Relaxed crystal structures

Li7Sn2 (P-3m1), relaxed in r2SCAN:
{"group": "P-3m1", "cell": {"a": 4.667, "c": 8.476}, "sites": [["Sn", "2d", "1/3", "2/3", 0.2375], ["Li", "1a", 0, 0, 0], ["Li", "2c", 0, 0, 0.3195], ["Li", "2d", "1/3", "2/3", 0.5781], ["Li", "2d", "1/3", "2/3", 0.8972]]}

Li5Sn (Immm), relaxed in r2SCAN:
{"group": "Immm", "cell": {"a": 4.755, "b": 7.919, "c": 5.649}, "sites": [["Sn", "2a", 0, 0, 0], ["Li", "2c", 0.5, 0.5, 0], ["Li", "8l", 0, 0.3339, 0.2574]]}

Li5Sn (Immm), relaxed in PBEsol:
{"group": "Immm", "cell": {"a": 4.71, "b": 7.792, "c": 5.619}, "sites": [["Sn", "2a", 0, 0, 0], ["Li", "2c", 0.5, 0.5, 0], ["Li", "8l", 0, 0.3347, 0.2541]]}

Li5Sn (Cmmm), relaxed in r2SCAN:
{"group": "Cmmm", "cell": {"a": 4.83, "b": 9.484, "c": 4.818}, "sites": [["Sn", "2a", 0, 0, 0], ["Li", "2c", 0.5, 0, 0.5], ["Li", "4i", 0, 0.3304, 0], ["Li", "4j", 0, 0.1503, 0.5]]}

Li4Sn (R-3m), relaxed in PBEsol:
{"group": "R-3m", "cell": {"a": 4.689, "c": 13.77}, "sites": [["Sn", "3a", 0, 0, 0], ["Li", "6c", 0, 0, 0.2059], ["Li", "6c", 0, 0, 0.3917]]}

Li4Sn (R-3m), relaxed in r2SCAN:
{"group": "R-3m", "cell": {"a": 4.714, "c": 28.617}, "sites": [["Li", "3a", 0, 0, 0], ["Sn", "6c", 0, 0, 0.0963], ["Li", "6c", 0, 0, 0.1956], ["Li", "6c", 0, 0, 0.2857], ["Li", "6c", 0, 0, 0.4045], ["Li", "3b", 0, 0, 0.5]]}

Li4Sn (I-42d), relaxed in r2SCAN:
{"group": "I-42d", "cell": {"a": 11.378, "c": 11.539}, "sites": [["Sn", "16e", 0.2115, 0.9576, 0.172], ["Li", "4a", 0, 0, 0], ["Li", "4b", 0, 0, 0.5], ["Li", "8d", 0.6169, 0.25, 0.125], ["Li", "16e", 0.1434, 0.8712, 0.4017], ["Li", "16e", 0.9634, 0.8776, 0.231], ["Li", "16e", 0.1479, 0.7052, 0.2429]]}
